Relaxed structures: amorphous Ge36As21Te25S18

A learned potential made each cell by melting and quenching, and DFT then relaxed it at 0 K.

A cell of the glass, with its volume free (As20Ge35S18Te24), relaxed in r2SCAN+rVV10:
97
Lattice="13.8244 0 0 0 13.8244 0 0 0 13.8244" pbc="T T T"
S 6.526 12.298 0.152
Ge 5.048 6.741 0.312
Ge 11.824 12.484 0.506
Te 13.416 2.604 0.638
Te 7.617 6.612 0.812
As 10.712 10.29 0.767
Te 1.016 10.356 1.207
Ge 7.035 10.244 1.253
As 2.781 12.155 1.396
Ge 6.466 0.199 1.527
Te 4.493 2.006 1.59
Te 2.242 4.679 1.883
S 9.114 3.455 2.01
As 3.427 7.022 2.13
Ge 0.939 0.853 2.4
Ge 8.464 1.338 2.633
As 9.17 11.047 2.583
As 12.472 13.476 2.663
Te 4.941 10.015 3.062
As 12.339 9.354 3.345
Te 12.786 4.831 3.44
Ge 10.694 3.146 3.62
Ge 5.901 13.621 3.904
Ge 10.654 0.713 4.031
As 4.767 6.132 4.043
Ge 9.994 9.192 4.022
Ge 12.399 11.623 4.239
S 6.835 1.815 4.284
Ge 0.5 2.677 4.355
S 1.567 8.129 4.437
Te 9.51 6.645 4.45
As 6.147 8.179 4.556
Te 3.41 13.663 4.781
S 7.068 12.049 5.13
As 2.626 3.587 5.354
Ge 13.334 8.269 5.351
S 0.452 11.829 5.462
As 11.883 6.164 5.588
Ge 3.072 6.962 5.691
Te 9.371 3.571 5.855
Ge 10.512 11.931 5.897
As 8.62 13.499 5.943
Te 12.922 1.551 6.219
S 9.881 9.804 6.214
As 1.501 5.331 6.722
Ge 4.473 11.636 6.697
As 2.942 1.588 6.833
Te 5.735 4.787 6.878
Te 4.921 8.458 6.912
As 5.353 2.022 7.341
Ge 13.357 11.644 7.506
Ge 10.727 4.924 7.718
Ge 13.479 9.195 7.694
S 11.432 12.646 7.828
Ge 7.841 13.074 8.266
Te 8.271 7.468 8.412
S 1.796 9.052 8.393
As 5.427 13.355 8.355
Te 12.592 3.137 8.459
Ge 2.645 11.195 8.54
S 7.962 10.872 8.795
S 0.953 12.68 8.81
S 12.379 7.618 8.886
Ge 2.465 5.039 8.981
S 8.411 3.742 9.227
As 4.937 5.27 9.294
Ge 4.735 2.793 9.591
Te 2.08 2.554 9.734
Ge 10.39 8.296 9.714
Te 9.222 13.817 10.347
Ge 7.635 5.676 10.4
S 1.434 6.395 10.465
As 10.742 10.627 10.589
Ge 5.525 12.976 10.777
Ge 7.1 10.961 10.894
Ge 8.923 2.468 10.977
As 6.236 8.574 11.012
S 12.853 0.349 11.146
Te 3.301 11.681 11.242
Te 13.151 10.136 11.492
Ge 5.318 1.525 11.629
Te 10.04 6.584 11.687
S 10.858 3.274 11.838
As 0.475 4.838 11.818
S 4.44 5.258 12.54
As 9.181 10.492 12.545
Ge 8.168 8.212 12.607
Ge 13.553 12.534 12.551
Ge 11.807 1.484 12.764
Te 7.246 2.654 12.939
Ge 3.309 1.72 13.091
Ge 2.53 4.161 13.149
Te 1.817 8.219 13.18
Te 4.725 9.163 13.157
Ge 2.081 13.265 13.183
Te 13.276 6.565 13.502
S 10.241 0.152 13.683

A cell of the glass, with its volume free (As22Ge37S18Te26), relaxed in r2SCAN+rVV10:
103
Lattice="14.2743 0 0 0 14.2743 0 0 0 14.2743" pbc="T T T"
As 12.256 4.087 0.157
Ge 12.965 8.504 0.214
Ge 8.989 4.382 0.292
As 9.239 6.991 0.334
As 2.351 0.971 0.426
Te 10.15 11.116 0.447
S 0.878 8.086 0.558
As 0.913 2.698 1.549
Ge 0.473 6.18 1.688
Te 12.992 14.24 1.809
As 5.345 2.576 1.936
Ge 3.941 11.517 1.914
S 6.775 10.52 2.119
Ge 1.238 13.901 2.144
S 12.238 9.067 2.217
S 1.504 11.642 2.153
Ge 3.099 3.493 2.472
Ge 8.983 10.15 2.604
As 6.767 6.779 2.657
Ge 9.19 7.593 2.732
S 3.653 9.329 2.8
Te 9.164 3.536 2.867
Te 9.351 14.161 2.971
Te 2.695 6.008 3.078
Ge 12.926 7.1 3.22
Ge 5.783 8.914 3.307
Ge 6.772 3.405 3.79
As 10.788 6.274 4.183
Ge 2.323 0.178 4.275
Ge 9.524 11.892 4.343
Ge 12.339 14.038 4.413
Ge 1.876 11.144 4.59
Te 12.028 11.362 4.602
Te 4.213 12.687 4.588
As 6.024 5.614 4.721
Te 3.016 2.549 4.918
Te 13.447 4.024 5.111
Te 0.207 7.982 5.107
Ge 8.674 0.762 5.346
S 6.633 1.763 5.353
Ge 1.401 5.618 5.689
Te 0.482 13.406 5.751
As 11.268 8.007 5.989
Te 5.652 9.365 5.954
S 7.812 5.768 6.079
S 9.303 9.163 6.099
S 9.959 2.333 6.261
Ge 3.444 7.524 6.557
As 8.53 12.851 6.568
Ge 11.997 1.383 6.825
Ge 7.638 7.886 6.882
Ge 12.705 4.747 7.517
Ge 4.748 4.092 7.604
As 10.658 6.147 7.607
As 1.627 10.82 7.713
Te 10.828 13.116 7.769
Te 13.316 10.256 8.05
Te 4.475 13.987 8.144
S 2.519 3.284 8.231
S 4.525 6.387 8.246
S 2.578 8.891 8.333
S 12.319 2.935 8.728
Te 0.485 5.883 8.704
Ge 2.704 1.315 9.186
As 0.608 14.206 9.331
Ge 8.472 4.551 9.437
As 7.672 7.689 9.38
Ge 13.594 8.076 9.456
Te 9.187 1.85 9.693
Ge 11.331 7.222 9.687
Te 5.767 9.493 9.841
As 1.629 11.986 9.971
Te 5.91 3.808 10.078
Te 9.676 9.162 10.176
As 4.064 12.414 10.174
Ge 10.799 12.022 10.312
Ge 6.661 1.149 10.369
Ge 5.324 6.862 10.807
Te 8.291 12.617 11.018
Ge 2.46 9.114 11.074
S 3.417 1.824 11.291
As 0.136 0.893 11.585
Ge 10.967 5.657 11.584
S 8.761 5.274 11.671
S 3.117 6.89 11.687
As 0.199 8.134 11.701
Ge 10.458 1.838 11.968
As 12.245 3.566 11.996
Ge 3.587 13.983 12.045
Te 12.065 13.991 12.066
Te 12.918 10.103 12.504
Ge 6.176 9.925 12.593
Ge 6.999 1.67 12.841
As 1.336 13.602 13.097
S 6.238 7.705 13.164
Te 3.575 10.354 13.36
Ge 7.804 11.857 13.567
S 9.102 1.346 13.707
As 11.513 6.479 13.892
Ge 3.946 7.613 13.886
Te 5.529 13.932 13.867
Te 6.241 3.999 14.185
As 0.442 4.487 14.164

A cell of the glass, with its volume free (As20Ge35S18Te24), relaxed in r2SCAN+rVV10:
97
Lattice="13.9511 0 0 0 13.9511 0 0 0 13.9511" pbc="T T T"
S 9.75 6.575 0.039
S 5.848 4.879 0.329
Ge 3.582 5.052 0.527
S 0.561 0.12 0.727
Ge 0.842 2.374 0.733
Ge 12.343 10.295 0.71
Te 7.99 13.727 0.727
Ge 10.643 2.368 0.896
As 10.634 13.841 1.01
Ge 6.014 6.947 1.234
As 9.933 9.92 1.306
As 3.129 2.823 1.518
Te 5.771 10.553 1.822
Ge 12.735 3.225 1.857
As 12.889 5.649 1.925
Te 3.53 7.129 2.194
Ge 0.47 10.387 2.157
Te 8.778 2.719 2.788
Ge 7.523 12.231 2.88
S 2.935 12.704 2.981
As 7.702 7.157 3.073
As 9.92 11.56 3.163
Ge 4.431 0.508 3.295
S 12.396 2.111 3.821
As 13.291 11.957 3.784
S 5.267 4.067 3.945
Ge 7.338 4.817 3.853
Te 11.291 5.933 3.973
Te 0.249 8.45 4.031
S 1.074 4.571 4.259
As 10.221 9.597 4.625
Ge 4.091 5.921 4.719
Ge 1.533 12.569 4.684
As 6.434 13.481 4.696
Ge 10.466 3.425 4.888
Te 6.023 7.861 4.879
S 3.609 1.566 5.228
Ge 0.134 2.831 5.262
As 5.538 11.309 5.328
As 12.632 10.184 5.415
Ge 1.59 0.83 5.745
Ge 13.691 6.023 5.657
S 8.083 4.675 5.976
Te 2.998 11.058 6.396
Ge 9.013 10.055 6.743
Te 11.823 12.964 6.743
Te 9.136 1.232 6.795
S 12.828 3.83 6.874
Te 2.6 4 7.345
Ge 7.197 2.936 7.354
Ge 6.965 11.378 7.353
Ge 2.386 6.699 7.507
Te 8.733 7.747 7.855
As 5.173 1.368 8.06
Ge 10.629 11.15 8.192
Te 1.326 0.507 8.33
As 11.34 7.458 8.262
Ge 8.084 13.363 8.365
Te 4.895 6.733 8.533
Ge 3.24 12.432 8.772
Ge 0.264 3.85 8.883
As 12.439 9.65 8.956
Ge 12.796 13.508 9.222
Ge 3.959 3.07 9.392
Te 0.503 6.568 9.407
Te 11.568 1.93 9.55
Te 6.014 10.1 9.467
Te 7.793 4.212 9.564
Te 1.744 10.386 9.802
S 9.563 12.39 9.753
Te 6.609 0.656 10.103
As 5.374 4.891 10.347
Te 11.167 5.954 10.42
S 1.989 13.836 11.333
S 7.214 7.195 11.403
Ge 11.973 9.835 11.377
As 5.429 11.821 11.411
Ge 2.7 2.054 11.462
S 9.715 9.486 11.593
Ge 3.415 10.416 11.79
Ge 9.397 7.242 11.901
Ge 12.091 1.587 12.075
Te 0.408 3.292 12.22
Te 2.357 5.621 12.257
S 3.992 8.266 12.309
As 10.86 13.356 12.543
As 12.766 11.812 12.641
S 10.343 3.024 12.761
Ge 6.127 8.266 13.062
Te 13.255 8.293 13.104
As 6.694 10.624 13.291
Ge 9.161 11.336 13.308
As 4.34 2.059 13.431
Ge 11.887 5.818 13.513
Ge 2.254 13.207 13.464
S 2.314 11.006 13.708
S 4.352 13.835 13.947

A cell of the glass, with its volume free (As22Ge37S18Te26), relaxed in r2SCAN+rVV10:
103
Lattice="14.2427 0 0 0 14.2427 0 0 0 14.2427" pbc="T T T"
As 1.276 2.124 0.051
S 6.278 11.607 0.121
Ge 3.079 5.368 0.161
S 3.34 13.837 0.242
As 6.748 8.261 0.263
Te 8.929 3.656 0.36
Te 13.294 11.923 0.399
S 3.467 9.773 0.932
Ge 5.179 13.193 1.235
As 6.171 6.13 1.424
Ge 12.477 8.366 1.408
Te 6.965 0.788 1.586
Te 5.071 2.821 1.684
Ge 2.72 1.21 1.929
As 13.589 4.717 1.913
As 10.393 7.052 1.889
S 3.968 6.292 2.123
As 0.896 11.289 2.178
As 0.229 7.058 2.279
Te 11.222 1.356 2.781
Ge 3.054 8.49 2.816
As 8.794 8.68 2.83
Ge 9.701 3.524 2.898
Ge 11.41 12.267 2.861
Te 8.578 12.349 2.985
S 11.838 9.789 3.125
Te 0.529 13.644 3.225
S 4.624 12.351 3.259
Ge 7.067 7.095 3.515
As 11.132 5.41 3.591
Te 0.568 3.325 3.767
Ge 13.862 10.17 4.191
Ge 9.027 0.464 4.311
Te 5.377 8.998 4.277
As 4.485 0.055 4.418
Te 7.804 3.129 4.709
Te 14.2 7.502 4.859
Ge 12.951 1.628 5.009
Ge 9.628 8.488 5.199
Ge 2.248 13.55 5.279
As 7.653 5.663 5.442
Te 12.446 12.043 5.604
As 10.06 6.126 5.668
Ge 8.15 12.093 5.795
S 2.342 11.365 5.906
S 11.828 3.378 6.006
Ge 5.891 13.31 6.238
S 9.633 13.792 6.306
Ge 10.857 10.124 6.534
Ge 5.063 7.627 6.699
S 8.044 8.65 6.872
Te 2.452 6.918 7.088
Te 1.268 0.792 7.2
Ge 4.167 11.746 7.234
Ge 5.166 2.442 7.537
Te 12.091 8.274 7.944
Ge 8.767 10.667 7.881
S 6.154 0.382 8.017
S 5.046 9.76 7.999
Ge 11.375 2.826 8.139
Ge 6.051 5.201 8.255
Ge 13.805 10.953 8.344
As 8.993 2.54 8.759
Te 12.11 0.435 8.883
Ge 1.128 12.966 8.927
Te 12.625 4.867 9.21
Te 8.51 6.016 9.184
S 3.364 12.417 9.236
Ge 3.584 2.268 9.503
Te 3.829 6.543 9.522
As 9.543 0.24 9.629
Ge 10.477 9.6 9.637
Ge 3.617 9.176 9.732
S 5.777 3.307 9.752
Ge 1.13 9.587 9.823
Ge 0.05 2.302 10.318
S 0.341 7.594 10.535
Te 12.171 11.493 10.451
As 8.841 3.963 10.8
As 2.076 3.794 10.87
Te 7.37 10.647 11.042
Ge 3.827 0.315 11.223
Te 1.052 14.117 11.318
Ge 11.259 4.384 11.352
Te 6.777 0.619 11.76
As 4.34 10.445 11.766
As 9.482 1.152 11.929
Ge 9.307 8.959 11.881
Te 1.641 10.552 12.307
Te 12.596 2.462 12.503
As 3.033 2.39 12.605
As 7.813 7.053 12.609
S 11.483 6.24 12.697
S 3.237 7.001 12.794
Ge 0.785 7.94 12.774
Ge 7.538 12.607 12.775
Ge 12.488 9.549 13.394
Te 9.971 13.261 13.4
As 4.843 3.849 13.522
Ge 4.557 8.74 13.524
S 10.195 9.824 13.796
Ge 9.617 6.073 13.962
As 0.761 4.508 14.123

A cell of the glass, with its volume free (As20Ge35S18Te24), relaxed in r2SCAN+rVV10:
97
Lattice="13.9462 0 0 0 13.9462 0 0 0 13.9462" pbc="T T T"
S 1.635 1.59 0.126
As 6.153 2.697 0.057
Ge 5.46 7.437 0.23
Ge 9.724 0.848 0.262
As 4.748 0.847 0.749
Ge 5.84 11.3 0.699
S 10.101 6.112 0.83
Ge 10.983 8.307 0.885
S 7.845 12.427 0.906
Ge 1.575 10.328 0.992
Ge 12.444 12.774 1.028
S 2.71 12.336 1.124
S 13.667 4.715 1.418
Te 8.276 2.506 1.731
Ge 0.498 6.796 1.667
Te 4.075 4.697 1.925
S 10.633 13.643 2.027
Ge 11.38 4.17 2.068
Te 4.162 8.817 2.254
Ge 6.725 13.908 2.343
S 12.775 8.093 2.392
As 13.764 11.434 2.716
Ge 1.277 3.154 2.776
Ge 2.785 6.703 2.957
Te 3.868 1.373 3.204
Te 12.783 1.811 3.316
Ge 3.25 12.764 3.26
Te 8.735 9.855 3.641
Te 5.58 11.708 3.849
Te 7.624 5.583 3.957
As 0.97 13.123 4.145
As 12.019 10.383 4.249
Ge 5.175 4.328 4.512
S 1.195 4.224 4.919
Te 11.638 5.652 4.91
As 7.56 13.935 5.032
Ge 7.448 8.051 5.096
Te 9.525 1.722 5.323
Ge 13.081 3.459 5.274
Ge 5.017 8.815 5.259
Te 3.693 6.487 5.525
Ge 8.895 11.817 5.488
Te 11.437 12.523 5.63
Te 13.908 9.426 5.837
Ge 9.284 5.36 6.096
Ge 1.073 11.788 6.225
S 3.1 10.98 6.713
S 4.135 0.431 6.754
As 12.655 1.836 7.091
As 8.921 7.612 7.073
As 1.158 1.502 7.184
Ge 8.837 3.224 7.349
Ge 6.39 0.322 7.396
S 8.512 10.908 7.51
Te 6.299 3.08 7.667
Ge 6.296 11.428 7.865
Te 5.274 8.743 8.071
As 3.498 12.732 8.133
S 1.576 4.98 8.188
As 6.969 6.732 8.319
As 0.995 13.219 8.276
Ge 12.789 8.742 8.466
Te 11.881 5.841 8.803
Ge 11.971 3.202 9.049
Ge 1.491 2.963 9.2
S 1.001 8.558 9.367
Te 9.8 0.256 9.592
Te 12.011 11.11 9.611
As 9.643 2.811 9.686
Ge 1.51 6.455 9.912
As 3.912 6.347 10.516
Ge 7.767 7.356 10.583
Te 6.91 11.591 10.567
As 3.464 2.836 10.716
S 9.764 8.345 10.677
As 13.59 2.926 10.81
Te 13.822 0.268 11.107
Ge 11.054 6.558 11.252
S 3.489 13.193 11.376
Ge 6.422 9.201 11.526
Te 6.876 1.263 11.817
Ge 2.347 1.064 11.994
As 0.653 5.453 12.029
S 7.522 5.67 12.011
Te 3.909 8.539 11.994
Ge 12.65 10.44 12.01
Ge 8.963 13.371 12.199
As 3.059 4.751 12.258
Te 1.039 11.331 12.408
Ge 5.445 12.976 12.539
Ge 9.668 4.98 12.749
As 12.519 8.06 12.744
As 0.938 7.602 13.284
S 11.27 11.542 13.444
Te 11.588 2.635 13.496
Ge 13.479 0.784 13.723
S 7.062 9.261 13.721

A cell of the glass, with its volume free (As22Ge37S18Te26), relaxed in r2SCAN+rVV10:
103
Lattice="14.2124 0 0 0 14.2124 0 0 0 14.2124" pbc="T T T"
Ge 4.822 6.017 0.054
As 9.972 13.437 0.066
Ge 2.204 8.696 0.449
Te 0.201 6.941 0.479
As 4.34 2.11 0.63
Ge 0.429 3.898 0.718
Ge 11.175 1.876 0.928
Te 1.209 0.969 0.977
S 9.651 9.521 0.987
As 6.331 7.622 1.131
As 11.271 5.851 1.211
As 8.311 2.649 1.531
Ge 8.98 5.008 1.545
Ge 3.934 4.337 1.675
As 7.02 13.766 1.673
Ge 12.56 12.443 1.917
Te 13.034 9.91 2.323
S 1.847 4.67 2.37
S 2.977 8.795 2.515
Te 6.551 11.337 2.498
As 10.256 13.155 2.519
As 5.048 0.791 2.644
Te 12.169 3.834 2.588
Ge 9.144 10.932 2.657
Ge 0.177 13.764 2.937
As 2.306 12.527 3.223
Ge 6.586 2.631 3.272
Ge 6.566 6.468 3.282
S 8.703 5.877 3.615
As 5.13 4.531 3.788
Ge 1.371 10.127 3.793
S 13.274 1.057 4.234
S 9.516 9.687 4.49
Ge 11.755 9.357 4.622
S 12.4 7.225 4.741
S 2.509 1.464 4.982
Te 5.748 8.33 4.953
S 7.697 2.051 5.129
Ge 2.841 13.47 5.435
As 13.788 12.019 5.674
Te 5.373 13.148 5.952
Ge 12.517 14.122 6.048
Te 11.471 3.543 6.093
Te 2.092 8.401 6.095
As 10.059 13.708 6.104
Ge 5.953 1.44 6.431
Ge 3.684 2.643 6.499
Te 3.053 5.299 6.585
Te 0.281 4.681 6.73
S 9.024 7.111 6.703
Ge 13.696 7.422 6.719
As 12.475 10.269 6.805
Ge 8.975 4.772 6.995
S 6.387 4.897 7.022
Ge 6.802 7.139 6.97
As 1.317 12.701 7.29
Ge 10.532 11.692 7.427
Ge 2.056 10.354 7.872
Te 8.136 10.806 8.142
Ge 9.647 0.792 8.214
Te 13.471 1.01 8.216
S 4.214 10.349 8.405
S 2.988 1.978 8.533
As 11.396 2.585 8.54
Te 7.159 1.51 8.756
Ge 13.485 4.473 9.342
Te 11.933 6.752 9.279
S 11.629 12.312 9.327
Ge 6.24 4.818 9.41
Te 6.123 7.605 9.49
Ge 8.94 7.632 9.497
Ge 3.611 3.846 9.667
Te 8.965 4.884 9.838
Te 0.539 9.543 9.847
S 4.585 13.461 9.895
As 10.193 13.713 10.315
Ge 4.507 11.226 10.535
Ge 8.827 11.632 10.517
Te 1.476 5.46 10.586
Te 1.019 13.51 11.135
Ge 2.054 11.121 11.307
Ge 3.438 0.232 11.509
As 10.583 10.248 11.602
S 14.026 2.262 11.774
As 3.808 2.648 11.865
Ge 11.325 6.926 11.908
As 9.218 8.186 12.003
S 7.09 1.127 12.452
Ge 1.571 3.576 12.541
Te 7.013 11.191 12.52
As 6.407 4.863 12.74
Te 3.697 7.801 12.722
Te 10.204 3.067 12.897
Te 13.054 8.63 12.899
As 11.984 4.932 13.212
S 4.032 13.364 13.446
Te 12.559 12.964 13.462
Ge 6.245 13.575 13.547
Ge 9.482 11.085 13.619
Ge 13.258 1.453 13.766
Te 1.404 11.029 13.86
Ge 6.571 2.752 13.997
As 7.964 6.354 13.991
